Relaxed structures from a DFT study of the etch step *OH + *OH → *O + H2O(g) (H2O forming from OH and a neighbouring OH; once the site has reacted with 2 HCl) on bare MgO(100)

They can include metastable forms, forms that only their symmetry keeps from distorting, and reference structures, such as a clean host or a free molecule. Many lattices were held, and may come from another functional. Learned potentials proposed many of the starting structures, and made any amorphous part.

A slab (1 Cl, 1 H, 48 Mg and 48 O atoms), relaxed in r2SCAN+rVV10 with the first 32 atoms held:
98
Lattice="11.8655 0 0 0 11.8655 0 0 0 20" pbc="T T F"
O 1.464 1.476 6
O 4.431 1.476 6
O 7.397 1.476 6
O 10.364 1.476 6
Mg 2.948 2.96 6.04
Mg 5.915 2.96 6.04
Mg 8.881 2.96 6.04
Mg 11.847 2.96 6.04
O 1.464 4.442 6
O 4.431 4.442 6
O 7.397 4.442 6
O 10.364 4.442 6
Mg 2.948 5.926 6.04
Mg 5.915 5.926 6.04
Mg 8.881 5.926 6.04
Mg 11.847 5.926 6.04
O 1.464 7.408 6
O 4.431 7.408 6
O 7.397 7.408 6
O 10.364 7.408 6
Mg 2.948 8.892 6.04
Mg 5.915 8.892 6.04
Mg 8.881 8.892 6.04
Mg 11.847 8.892 6.04
O 1.464 10.375 6
O 4.431 10.375 6
O 7.397 10.375 6
O 10.364 10.375 6
Mg 2.948 11.859 6.04
Mg 5.915 11.859 6.04
Mg 8.881 11.859 6.04
Mg 11.847 11.859 6.04
O 2.942 0.009 8.13
O 11.858 0.004 8.144
Mg 1.453 1.465 8.081
Mg 4.434 1.474 8.121
Mg 7.402 1.476 8.112
Mg 10.369 1.464 8.131
O 2.939 2.95 8.129
O 5.91 2.96 8.114
O 8.88 2.963 8.109
O 11.862 2.953 8.13
Mg 1.464 4.445 8.12
Mg 7.399 4.443 8.114
Mg 10.356 4.449 8.108
Mg 4.44 4.452 8.108
O 2.948 5.922 8.114
O 5.915 5.926 8.111
O 8.879 5.926 8.11
O 11.848 5.922 8.112
Mg 1.464 7.414 8.111
Mg 4.432 7.41 8.114
Mg 7.399 7.411 8.112
Mg 10.362 7.411 8.115
O 2.953 8.891 8.108
O 5.915 8.89 8.111
O 8.878 8.889 8.109
O 11.844 8.889 8.111
Mg 1.454 10.38 8.129
Mg 4.437 10.368 8.109
Mg 7.401 10.372 8.115
Mg 10.366 10.378 8.123
O 5.912 11.859 8.113
O 8.878 11.856 8.112
O 4.43 1.477 10.234
O 7.396 1.476 10.223
O 10.362 1.491 10.195
Mg 3.018 3.031 10.185
Mg 5.932 2.959 10.19
Mg 8.872 2.957 10.188
Mg 11.779 3.02 10.194
O 1.465 4.443 10.233
O 7.398 4.443 10.226
O 4.446 4.457 10.225
O 10.353 4.458 10.22
Mg 2.947 5.943 10.19
Mg 5.919 5.932 10.189
Mg 8.88 5.93 10.189
Mg 11.844 5.94 10.189
O 1.465 7.407 10.222
O 4.431 7.41 10.225
O 7.397 7.407 10.226
O 10.364 7.405 10.224
Mg 2.944 8.886 10.187
Mg 5.92 8.891 10.189
Mg 8.877 8.887 10.191
Mg 11.849 8.882 10.192
O 10.334 10.343 10.216
O 1.481 10.371 10.19
O 4.447 10.364 10.221
O 7.394 10.376 10.224
Mg 3.009 11.789 10.196
Mg 5.928 11.856 10.19
Mg 8.872 11.858 10.194
O 1.543 1.557 10.307
Mg 11.753 11.761 10.376
H 1.331 1.337 11.271
Cl 0.472 0.437 12.722

A slab (2 Cl, 2 H, 48 Mg and 48 O atoms), relaxed in r2SCAN+rVV10 with the first 32 atoms held:
100
Lattice="11.8655 0 0 0 11.8655 0 0 0 20" pbc="T T F"
O 1.464 1.476 6
O 4.431 1.476 6
O 7.397 1.476 6
O 10.364 1.476 6
Mg 2.948 2.96 6.04
Mg 5.915 2.96 6.04
Mg 8.881 2.96 6.04
Mg 11.847 2.96 6.04
O 1.464 4.442 6
O 4.431 4.442 6
O 7.397 4.442 6
O 10.364 4.442 6
Mg 2.948 5.926 6.04
Mg 5.915 5.926 6.04
Mg 8.881 5.926 6.04
Mg 11.847 5.926 6.04
O 1.464 7.408 6
O 4.431 7.408 6
O 7.397 7.408 6
O 10.364 7.408 6
Mg 2.948 8.892 6.04
Mg 5.915 8.892 6.04
Mg 8.881 8.892 6.04
Mg 11.847 8.892 6.04
O 1.464 10.375 6
O 4.431 10.375 6
O 7.397 10.375 6
O 10.364 10.375 6
Mg 2.948 11.859 6.04
Mg 5.915 11.859 6.04
Mg 8.881 11.859 6.04
Mg 11.847 11.859 6.04
Mg 1.475 1.49 8.089
Mg 4.437 1.497 8.119
Mg 7.397 1.48 8.108
Mg 10.353 1.481 8.113
O 2.939 2.946 8.143
O 11.853 2.94 8.128
O 5.919 2.964 8.106
O 8.883 2.959 8.108
Mg 1.476 4.439 8.127
Mg 4.432 4.444 8.121
Mg 7.396 4.445 8.11
Mg 10.356 4.453 8.108
O 2.953 5.929 8.107
O 5.919 5.928 8.105
O 8.876 5.922 8.105
O 11.842 5.923 8.107
Mg 1.453 7.413 8.127
Mg 4.439 7.398 8.108
Mg 7.399 7.406 8.11
Mg 10.363 7.406 8.121
O 2.942 8.911 8.128
O 5.912 8.891 8.108
O 8.876 8.886 8.105
O 11.856 8.905 8.144
Mg 1.455 10.362 8.091
Mg 4.443 10.37 8.112
Mg 7.399 10.371 8.107
Mg 10.359 10.353 8.118
O 0.005 11.86 8.147
O 2.925 11.856 8.147
O 5.914 11.855 8.106
O 8.882 11.861 8.105
Mg 3.101 0.006 10.198
O 4.462 1.478 10.179
O 7.402 1.475 10.215
O 10.348 1.489 10.225
Mg 5.933 2.965 10.192
Mg 8.865 2.963 10.19
Mg 11.788 3.034 10.194
O 1.453 4.443 10.19
O 7.402 4.441 10.219
O 10.349 4.447 10.214
O 4.466 4.478 10.21
Mg 2.946 5.931 10.192
Mg 5.923 5.929 10.191
Mg 8.871 5.92 10.191
Mg 11.849 5.92 10.192
O 1.477 7.41 10.191
O 4.446 7.404 10.214
O 7.393 7.409 10.218
O 10.328 7.372 10.21
Mg 3.009 8.817 10.193
Mg 5.931 8.887 10.19
Mg 8.862 8.885 10.191
O 4.448 10.361 10.224
O 7.394 10.374 10.215
O 10.335 10.372 10.177
Mg 11.696 11.845 10.197
Mg 5.946 11.861 10.185
Mg 8.852 11.852 10.185
O 1.37 1.39 10.305
O 1.562 10.461 10.306
Mg 3.051 3.073 10.38
Mg 11.744 8.778 10.379
H 1.604 1.61 11.268
H 1.325 10.24 11.268
Cl 2.534 2.439 12.69
Cl 0.385 9.415 12.69

A slab (2 Cl, 2 H, 48 Mg and 48 O atoms), relaxed in r2SCAN+rVV10 with the first 32 atoms held:
100
Lattice="11.8655 0 0 0 11.8655 0 0 0 20" pbc="T T F"
O 1.464 1.476 6
O 4.431 1.476 6
O 7.397 1.476 6
O 10.364 1.476 6
Mg 2.948 2.96 6.04
Mg 5.915 2.96 6.04
Mg 8.881 2.96 6.04
Mg 11.847 2.96 6.04
O 1.464 4.442 6
O 4.431 4.442 6
O 7.397 4.442 6
O 10.364 4.442 6
Mg 2.948 5.926 6.04
Mg 5.915 5.926 6.04
Mg 8.881 5.926 6.04
Mg 11.847 5.926 6.04
O 1.464 7.408 6
O 4.431 7.408 6
O 7.397 7.408 6
O 10.364 7.408 6
Mg 2.948 8.892 6.04
Mg 5.915 8.892 6.04
Mg 8.881 8.892 6.04
Mg 11.847 8.892 6.04
O 1.464 10.375 6
O 4.431 10.375 6
O 7.397 10.375 6
O 10.364 10.375 6
Mg 2.948 11.859 6.04
Mg 5.915 11.859 6.04
Mg 8.881 11.859 6.04
Mg 11.847 11.859 6.04
O 0.001 -0.001 8.128
O 2.946 0.015 8.147
O 5.902 0.001 8.144
Mg 1.452 1.487 8.09
Mg 4.443 1.465 8.092
Mg 7.395 1.465 8.127
Mg 10.367 1.487 8.127
O 2.949 2.937 8.145
O 5.895 2.953 8.127
O 8.878 2.965 8.106
O 11.86 2.95 8.144
Mg 1.443 4.447 8.118
Mg 7.407 4.45 8.107
Mg 10.362 4.444 8.121
Mg 4.436 4.455 8.112
O 2.95 5.924 8.106
O 5.915 5.924 8.108
O 8.878 5.93 8.105
O 11.842 5.931 8.106
Mg 1.462 7.409 8.108
Mg 4.434 7.409 8.108
Mg 7.401 7.411 8.111
Mg 10.36 7.407 8.11
O 2.945 8.893 8.105
O 5.92 8.886 8.106
O 8.884 8.887 8.105
O 11.846 8.894 8.108
Mg 1.459 10.364 8.113
Mg 4.453 10.37 8.118
Mg 7.4 10.373 8.122
Mg 10.354 10.368 8.108
O 8.884 11.852 8.107
O 7.398 1.487 10.191
O 10.365 1.464 10.189
Mg 5.989 3.019 10.192
Mg 8.874 2.956 10.191
Mg 2.934 3.108 10.195
O 1.461 4.471 10.179
O 4.444 4.458 10.224
O 7.402 4.458 10.213
O 10.326 4.477 10.21
Mg 5.918 5.941 10.19
Mg 8.877 5.935 10.191
Mg 11.84 5.943 10.191
Mg 2.944 5.952 10.187
O 1.465 7.411 10.215
O 4.431 7.404 10.216
O 7.397 7.404 10.218
O 10.366 7.413 10.218
Mg 2.953 8.859 10.186
Mg 5.922 8.875 10.192
Mg 8.885 8.881 10.191
Mg 11.843 8.876 10.19
O 4.434 10.344 10.177
O 7.435 10.34 10.211
O 1.451 10.359 10.225
O 10.359 10.359 10.215
Mg 2.962 11.705 10.2
Mg 11.772 11.798 10.195
Mg 8.888 11.862 10.192
O 1.555 1.38 10.307
O 4.35 1.574 10.298
Mg 11.732 3.063 10.378
Mg 6.028 11.757 10.375
H 4.564 1.336 11.262
H 1.329 1.615 11.268
Cl 5.373 0.404 12.688
Cl 0.486 2.538 12.687

A slab (2 Cl, 2 H, 48 Mg and 48 O atoms), relaxed in r2SCAN+rVV10 with the first 32 atoms held:
100
Lattice="11.8655 0 0 0 11.8655 0 0 0 20" pbc="T T F"
O 1.464 1.476 6
O 4.431 1.476 6
O 7.397 1.476 6
O 10.364 1.476 6
Mg 2.948 2.96 6.04
Mg 5.915 2.96 6.04
Mg 8.881 2.96 6.04
Mg 11.847 2.96 6.04
O 1.464 4.442 6
O 4.431 4.442 6
O 7.397 4.442 6
O 10.364 4.442 6
Mg 2.948 5.926 6.04
Mg 5.915 5.926 6.04
Mg 8.881 5.926 6.04
Mg 11.847 5.926 6.04
O 1.464 7.408 6
O 4.431 7.408 6
O 7.397 7.408 6
O 10.364 7.408 6
Mg 2.948 8.892 6.04
Mg 5.915 8.892 6.04
Mg 8.881 8.892 6.04
Mg 11.847 8.892 6.04
O 1.464 10.375 6
O 4.431 10.375 6
O 7.397 10.375 6
O 10.364 10.375 6
Mg 2.948 11.859 6.04
Mg 5.915 11.859 6.04
Mg 8.881 11.859 6.04
Mg 11.847 11.859 6.04
O 2.933 0.003 8.129
O 11.855 0.006 8.126
Mg 1.476 1.484 8.092
Mg 4.436 1.478 8.118
Mg 7.397 1.475 8.106
Mg 10.352 1.469 8.111
O 0.004 2.952 8.148
O 5.915 2.962 8.107
O 8.882 2.953 8.102
Mg 1.464 4.446 8.107
Mg 4.436 4.444 8.127
Mg 7.399 4.446 8.107
Mg 10.36 4.463 8.118
O 2.942 5.909 8.132
O 5.915 5.93 8.106
O 8.876 5.93 8.104
O 11.858 5.91 8.14
Mg 1.454 7.4 8.127
Mg 4.439 7.414 8.109
Mg 7.4 7.412 8.11
Mg 10.363 7.405 8.12
O 2.953 8.896 8.106
O 5.916 8.892 8.106
O 8.875 8.896 8.103
O 11.845 8.898 8.11
Mg 1.465 10.369 8.117
Mg 4.441 10.369 8.107
Mg 7.397 10.371 8.108
Mg 10.352 10.363 8.106
O 5.919 11.852 8.101
O 8.883 11.856 8.108
O 2.929 2.96 8.169
O 4.464 1.445 10.166
O 7.402 1.475 10.213
O 10.345 1.46 10.223
Mg 5.954 2.959 10.188
Mg 8.856 2.966 10.184
Mg 11.701 2.965 10.198
O 7.401 4.443 10.212
O 10.332 4.435 10.17
O 4.471 4.478 10.22
Mg 5.937 5.934 10.191
Mg 8.871 5.928 10.193
Mg 3.011 6.003 10.203
O 1.483 7.414 10.184
O 4.448 7.426 10.216
O 7.394 7.41 10.218
O 10.329 7.444 10.199
Mg 2.946 8.888 10.188
Mg 5.922 8.891 10.19
Mg 8.87 8.891 10.189
Mg 11.849 8.884 10.196
O 1.466 10.381 10.227
O 4.444 10.359 10.215
O 7.397 10.376 10.219
O 10.348 10.365 10.217
Mg 3.021 11.79 10.201
Mg 11.775 11.778 10.185
Mg 5.93 11.854 10.183
Mg 8.862 11.854 10.189
O 1.362 1.402 10.299
O 1.527 4.349 10.308
Mg 3.149 2.978 10.37
Mg 11.747 6.029 10.378
H 1.618 1.604 11.259
H 1.327 4.545 11.278
Cl 2.625 2.362 12.675
Cl 0.313 5.502 12.68

A slab (2 Cl, 2 H, 48 Mg and 48 O atoms), relaxed in r2SCAN+rVV10 with the first 32 atoms held:
100
Lattice="11.8655 0 0 0 11.8655 0 0 0 20" pbc="T T F"
O 1.464 1.476 6
O 4.431 1.476 6
O 7.397 1.476 6
O 10.364 1.476 6
Mg 2.948 2.96 6.04
Mg 5.915 2.96 6.04
Mg 8.881 2.96 6.04
Mg 11.847 2.96 6.04
O 1.464 4.442 6
O 4.431 4.442 6
O 7.397 4.442 6
O 10.364 4.442 6
Mg 2.948 5.926 6.04
Mg 5.915 5.926 6.04
Mg 8.881 5.926 6.04
Mg 11.847 5.926 6.04
O 1.464 7.408 6
O 4.431 7.408 6
O 7.397 7.408 6
O 10.364 7.408 6
Mg 2.948 8.892 6.04
Mg 5.915 8.892 6.04
Mg 8.881 8.892 6.04
Mg 11.847 8.892 6.04
O 1.464 10.375 6
O 4.431 10.375 6
O 7.397 10.375 6
O 10.364 10.375 6
Mg 2.948 11.859 6.04
Mg 5.915 11.859 6.04
Mg 8.881 11.859 6.04
Mg 11.847 11.859 6.04
Mg 1.465 1.475 7.977
Mg 7.399 1.478 8.118
O 8.886 2.946 8.122
O 5.899 2.951 8.13
Mg 7.4 4.448 8.121
Mg 1.451 4.475 8.107
Mg 4.435 4.46 8.118
Mg 10.365 4.473 8.125
O 2.97 5.934 8.084
O 5.919 5.924 8.107
O 8.868 5.928 8.104
O 11.833 5.93 8.083
Mg 1.447 7.395 8.108
Mg 4.436 7.408 8.101
Mg 7.402 7.408 8.11
Mg 10.371 7.39 8.122
O 2.965 8.896 8.09
O 5.92 8.894 8.108
O 8.875 8.894 8.109
O 11.832 8.896 8.093
Mg 1.464 10.364 8.117
Mg 4.437 10.364 8.12
Mg 7.4 10.366 8.121
Mg 10.358 10.359 8.121
O 5.903 11.863 8.131
O 8.892 11.861 8.13
O 0.015 0.023 8.177
O 2.916 0.024 8.18
Mg 4.408 1.473 8.164
Mg 10.388 1.476 8.165
O 0.018 2.921 8.171
O 2.92 2.922 8.167
O 1.496 4.52 10.063
O 1.465 10.32 10.113
O 7.396 1.473 10.239
Mg 5.927 2.977 10.203
Mg 8.866 2.98 10.199
O 7.388 4.441 10.225
O 4.465 4.48 10.235
O 10.298 4.459 10.18
Mg 5.92 5.94 10.192
Mg 8.887 5.934 10.198
Mg 2.927 5.975 10.172
O 1.477 7.434 10.18
O 4.436 7.409 10.205
O 7.395 7.408 10.223
O 10.355 7.413 10.213
Mg 2.944 8.846 10.163
Mg 11.85 8.837 10.171
Mg 5.925 8.874 10.192
Mg 8.878 8.869 10.198
O 4.469 10.332 10.237
O 10.327 10.332 10.236
O 7.398 10.374 10.228
Mg 5.933 11.841 10.202
Mg 8.868 11.842 10.203
O 4.33 1.473 10.279
O 10.464 1.466 10.277
Mg 3.019 3.147 10.295
Mg 11.755 3.162 10.3
Mg 0.003 5.959 10.412
Mg 3.042 11.669 10.363
Mg 11.753 11.669 10.36
O 1.473 2.76 11.737
H 1.236 3.626 12.216
H 1.438 1.981 12.349
Cl 1.474 0.073 12.408
Cl 0.322 5.298 12.788

A slab (2 Cl, 48 Mg and 47 O atoms), relaxed in r2SCAN+rVV10 with the first 32 atoms held:
97
Lattice="11.8655 0 0 0 11.8655 0 0 0 20" pbc="T T F"
O 1.464 1.476 6
O 4.431 1.476 6
O 7.397 1.476 6
O 10.364 1.476 6
Mg 2.948 2.96 6.04
Mg 5.915 2.96 6.04
Mg 8.881 2.96 6.04
Mg 11.847 2.96 6.04
O 1.464 4.442 6
O 4.431 4.442 6
O 7.397 4.442 6
O 10.364 4.442 6
Mg 2.948 5.926 6.04
Mg 5.915 5.926 6.04
Mg 8.881 5.926 6.04
Mg 11.847 5.926 6.04
O 1.464 7.408 6
O 4.431 7.408 6
O 7.397 7.408 6
O 10.364 7.408 6
Mg 2.948 8.892 6.04
Mg 5.915 8.892 6.04
Mg 8.881 8.892 6.04
Mg 11.847 8.892 6.04
O 1.464 10.375 6
O 4.431 10.375 6
O 7.397 10.375 6
O 10.364 10.375 6
Mg 2.948 11.859 6.04
Mg 5.915 11.859 6.04
Mg 8.881 11.859 6.04
Mg 11.847 11.859 6.04
Mg 1.442 1.493 7.996
O 0.023 0.004 8.148
Mg 4.438 1.478 8.138
Mg 7.422 1.494 8.127
Mg 10.365 1.508 8.147
O 0.013 2.932 8.13
O 5.901 2.96 8.118
O 8.877 2.958 8.111
Mg 7.42 4.435 8.131
Mg 10.355 4.429 8.117
Mg 4.446 4.459 8.113
O 2.947 5.915 8.122
O 5.911 5.928 8.111
O 8.867 5.941 8.096
O 11.86 5.935 8.101
Mg 1.463 7.402 8.104
Mg 4.437 7.403 8.116
Mg 7.4 7.405 8.107
Mg 10.355 7.399 8.11
O 2.954 8.898 8.114
O 5.915 8.89 8.11
O 8.878 8.892 8.104
O 11.849 8.899 8.11
Mg 1.464 10.37 8.13
Mg 4.453 10.36 8.109
Mg 7.403 10.374 8.114
Mg 10.346 10.365 8.105
O 8.881 11.848 8.107
O 5.906 11.856 8.117
O 2.921 0.023 8.169
O 2.92 2.93 8.176
Mg 1.432 4.424 8.162
O 10.339 4.543 10.114
Mg 8.871 0.005 10.192
O 10.401 1.413 10.155
O 4.419 1.474 10.231
O 7.391 1.472 10.232
Mg 5.952 2.966 10.194
Mg 3.057 3.087 10.241
O 4.456 4.473 10.234
O 7.384 4.453 10.229
Mg 2.944 5.948 10.197
Mg 5.929 5.933 10.195
Mg 8.877 5.931 10.19
Mg 11.828 5.947 10.175
O 1.465 7.412 10.218
O 4.43 7.409 10.227
O 7.395 7.415 10.222
O 10.363 7.425 10.214
Mg 2.951 8.859 10.186
Mg 5.932 8.882 10.191
Mg 8.874 8.882 10.188
Mg 11.837 8.86 10.183
O 4.467 10.34 10.232
O 10.338 10.331 10.221
O 1.471 10.383 10.224
O 7.401 10.374 10.221
Mg 3.08 11.731 10.229
Mg 11.716 11.734 10.216
Mg 5.956 11.859 10.192
O 1.458 4.427 10.27
Mg 8.87 2.976 10.42
Mg 11.587 3.1 10.569
Cl 1.499 1.438 11.389
Cl 10.058 3.047 12.669

A slab (2 Cl, 48 Mg and 47 O atoms), relaxed in r2SCAN+rVV10 with the first 32 atoms held:
97
Lattice="11.8655 0 0 0 11.8655 0 0 0 20" pbc="T T F"
O 1.464 1.476 6
O 4.431 1.476 6
O 7.397 1.476 6
O 10.364 1.476 6
Mg 2.948 2.96 6.04
Mg 5.915 2.96 6.04
Mg 8.881 2.96 6.04
Mg 11.847 2.96 6.04
O 1.464 4.442 6
O 4.431 4.442 6
O 7.397 4.442 6
O 10.364 4.442 6
Mg 2.948 5.926 6.04
Mg 5.915 5.926 6.04
Mg 8.881 5.926 6.04
Mg 11.847 5.926 6.04
O 1.464 7.408 6
O 4.431 7.408 6
O 7.397 7.408 6
O 10.364 7.408 6
Mg 2.948 8.892 6.04
Mg 5.915 8.892 6.04
Mg 8.881 8.892 6.04
Mg 11.847 8.892 6.04
O 1.464 10.375 6
O 4.431 10.375 6
O 7.397 10.375 6
O 10.364 10.375 6
Mg 2.948 11.859 6.04
Mg 5.915 11.859 6.04
Mg 8.881 11.859 6.04
Mg 11.847 11.859 6.04
Mg 1.463 1.485 7.99
Mg 4.436 1.478 8.133
Mg 7.402 1.481 8.108
Mg 10.365 1.486 8.142
O 5.908 2.957 8.113
O 8.88 2.952 8.107
Mg 1.447 4.462 8.148
Mg 4.442 4.465 8.111
Mg 7.404 4.452 8.116
Mg 10.363 4.478 8.125
O 2.957 5.919 8.111
O 5.915 5.928 8.106
O 8.868 5.93 8.102
O 11.845 5.919 8.098
Mg 1.444 7.388 8.125
Mg 4.429 7.403 8.117
Mg 7.403 7.406 8.111
Mg 10.374 7.388 8.131
O 2.956 8.906 8.109
O 5.916 8.891 8.108
O 8.872 8.896 8.103
O 11.844 8.909 8.111
Mg 1.462 10.361 8.137
Mg 4.448 10.354 8.108
Mg 7.4 10.365 8.113
Mg 10.347 10.35 8.111
O 5.908 11.857 8.114
O 8.887 11.858 8.115
O 0.013 0.022 8.166
O 2.92 0.022 8.167
O 0.011 2.921 8.164
O 2.932 2.92 8.153
O 4.42 1.471 10.228
O 7.398 1.475 10.222
O 10.382 1.471 10.233
Mg 5.946 2.971 10.189
Mg 8.86 2.976 10.188
Mg 3.074 3.093 10.226
O 1.503 4.388 10.176
O 7.389 4.443 10.219
O 4.473 4.47 10.225
O 10.296 4.453 10.175
Mg 2.921 5.95 10.216
Mg 5.924 5.937 10.193
Mg 8.891 5.937 10.212
O 1.482 7.433 10.179
O 4.434 7.408 10.221
O 7.39 7.41 10.221
O 10.339 7.432 10.188
Mg 11.838 8.838 10.206
Mg 2.945 8.851 10.19
Mg 5.925 8.875 10.192
Mg 8.873 8.874 10.192
O 4.466 10.343 10.23
O 10.328 10.349 10.227
O 1.466 10.396 10.227
O 7.396 10.377 10.222
Mg 3.075 11.727 10.231
Mg 11.72 11.729 10.231
Mg 5.946 11.852 10.187
Mg 8.858 11.855 10.19
Mg 11.727 3.132 10.277
Mg 11.837 5.966 10.486
Cl 1.473 1.458 11.371
Cl 0.065 5.76 12.823

A slab (2 Cl, 48 Mg and 47 O atoms), relaxed in r2SCAN+rVV10 with the first 32 atoms held:
97
Lattice="11.8655 0 0 0 11.8655 0 0 0 20" pbc="T T F"
O 1.464 1.476 6
O 4.431 1.476 6
O 7.397 1.476 6
O 10.364 1.476 6
Mg 2.948 2.96 6.04
Mg 5.915 2.96 6.04
Mg 8.881 2.96 6.04
Mg 11.847 2.96 6.04
O 1.464 4.442 6
O 4.431 4.442 6
O 7.397 4.442 6
O 10.364 4.442 6
Mg 2.948 5.926 6.04
Mg 5.915 5.926 6.04
Mg 8.881 5.926 6.04
Mg 11.847 5.926 6.04
O 1.464 7.408 6
O 4.431 7.408 6
O 7.397 7.408 6
O 10.364 7.408 6
Mg 2.948 8.892 6.04
Mg 5.915 8.892 6.04
Mg 8.881 8.892 6.04
Mg 11.847 8.892 6.04
O 1.464 10.375 6
O 4.431 10.375 6
O 7.397 10.375 6
O 10.364 10.375 6
Mg 2.948 11.859 6.04
Mg 5.915 11.859 6.04
Mg 8.881 11.859 6.04
Mg 11.847 11.859 6.04
Mg 1.466 4.441 7.991
O 2.951 0.008 8.102
O 5.933 0.002 8.095
O 11.833 0.012 8.102
Mg 4.436 1.432 8.127
Mg 7.394 1.467 8.112
Mg 10.351 1.455 8.107
O 5.906 2.96 8.118
O 8.889 2.961 8.115
Mg 4.433 4.443 8.142
Mg 7.392 4.442 8.111
Mg 10.361 4.443 8.137
O 5.906 5.924 8.118
O 8.887 5.923 8.115
Mg 7.392 7.419 8.112
Mg 10.348 7.43 8.107
Mg 4.435 7.452 8.128
O 2.95 8.875 8.102
O 5.931 8.883 8.095
O 8.88 8.892 8.104
O 11.831 8.871 8.102
Mg 1.493 10.374 8.111
Mg 4.415 10.375 8.116
Mg 7.392 10.374 8.107
Mg 10.365 10.376 8.112
O 8.88 11.859 8.105
Mg 1.484 1.445 8.154
O 0.011 2.99 8.172
O 2.918 2.99 8.175
O 0.01 5.893 8.171
O 2.916 5.893 8.175
Mg 1.481 7.439 8.154
O 1.41 10.374 10.108
O 4.497 10.374 10.111
O 4.477 1.443 10.247
O 10.326 1.445 10.227
O 1.456 1.496 10.246
O 7.403 1.477 10.219
Mg 3.075 2.804 10.24
Mg 11.723 2.82 10.235
Mg 5.939 2.946 10.195
Mg 8.85 2.95 10.188
O 4.412 4.441 10.236
O 7.397 4.442 10.227
O 10.377 4.442 10.235
Mg 5.936 5.938 10.195
Mg 8.849 5.933 10.188
Mg 3.072 6.076 10.24
Mg 11.72 6.063 10.235
O 1.453 7.383 10.245
O 4.475 7.437 10.245
O 7.402 7.406 10.219
O 10.324 7.439 10.227
Mg 5.918 8.914 10.189
Mg 8.869 8.907 10.189
Mg 11.855 8.931 10.185
O 7.413 10.374 10.216
O 10.353 10.375 10.214
Mg 5.92 11.832 10.187
Mg 8.871 11.842 10.188
Mg 11.855 11.816 10.184
Mg 2.96 8.995 10.433
Mg 2.961 11.747 10.428
Cl 1.461 4.44 11.376
Cl 2.944 10.338 12.654

A slab (2 Cl, 48 Mg and 47 O atoms), relaxed in r2SCAN+rVV10 with the first 32 atoms held:
97
Lattice="11.8655 0 0 0 11.8655 0 0 0 20" pbc="T T F"
O 1.464 1.476 6
O 4.431 1.476 6
O 7.397 1.476 6
O 10.364 1.476 6
Mg 2.948 2.96 6.04
Mg 5.915 2.96 6.04
Mg 8.881 2.96 6.04
Mg 11.847 2.96 6.04
O 1.464 4.442 6
O 4.431 4.442 6
O 7.397 4.442 6
O 10.364 4.442 6
Mg 2.948 5.926 6.04
Mg 5.915 5.926 6.04
Mg 8.881 5.926 6.04
Mg 11.847 5.926 6.04
O 1.464 7.408 6
O 4.431 7.408 6
O 7.397 7.408 6
O 10.364 7.408 6
Mg 2.948 8.892 6.04
Mg 5.915 8.892 6.04
Mg 8.881 8.892 6.04
Mg 11.847 8.892 6.04
O 1.464 10.375 6
O 4.431 10.375 6
O 7.397 10.375 6
O 10.364 10.375 6
Mg 2.948 11.859 6.04
Mg 5.915 11.859 6.04
Mg 8.881 11.859 6.04
Mg 11.847 11.859 6.04
Mg 1.449 1.5 7.995
Mg 4.435 1.477 8.13
Mg 7.405 1.479 8.104
O 0.01 2.928 8.129
O 2.937 2.918 8.149
O 8.872 2.947 8.1
O 5.907 2.957 8.11
Mg 1.433 4.44 8.148
Mg 4.441 4.461 8.105
Mg 7.405 4.45 8.11
Mg 10.378 4.451 8.117
O 2.957 5.925 8.108
O 5.914 5.929 8.105
O 8.864 5.939 8.095
O 11.847 5.928 8.112
Mg 1.446 7.384 8.127
Mg 4.431 7.403 8.114
Mg 7.402 7.407 8.107
Mg 10.37 7.385 8.131
O 2.95 8.9 8.117
O 5.916 8.892 8.109
O 8.878 8.895 8.111
O 11.844 8.904 8.119
Mg 1.462 10.367 8.138
Mg 4.448 10.355 8.109
Mg 7.403 10.368 8.116
Mg 10.348 10.361 8.113
O 5.909 11.853 8.114
O 8.892 11.859 8.121
O 0.012 0.021 8.176
O 2.918 0.02 8.169
Mg 10.385 1.51 8.162
O 10.263 4.467 10.113
O 4.423 1.47 10.224
O 7.395 1.476 10.218
Mg 5.945 2.969 10.183
Mg 8.859 2.978 10.175
Mg 3.07 3.09 10.216
O 1.526 4.406 10.156
O 7.381 4.444 10.213
O 4.474 4.468 10.221
Mg 2.937 5.937 10.193
Mg 5.923 5.933 10.187
Mg 8.875 5.929 10.19
O 1.468 7.414 10.232
O 4.432 7.406 10.222
O 7.392 7.411 10.221
O 10.353 7.421 10.229
Mg 2.947 8.85 10.193
Mg 5.927 8.876 10.19
Mg 8.874 8.876 10.196
Mg 11.839 8.852 10.195
O 4.466 10.34 10.232
O 10.332 10.348 10.234
O 1.467 10.386 10.231
O 7.398 10.377 10.227
Mg 3.077 11.727 10.228
Mg 11.718 11.746 10.241
Mg 5.948 11.855 10.186
Mg 8.86 11.864 10.196
O 10.38 1.483 10.27
Mg 11.829 5.932 10.415
Mg 11.703 3.217 10.576
Cl 1.501 1.438 11.389
Cl 11.755 4.726 12.671
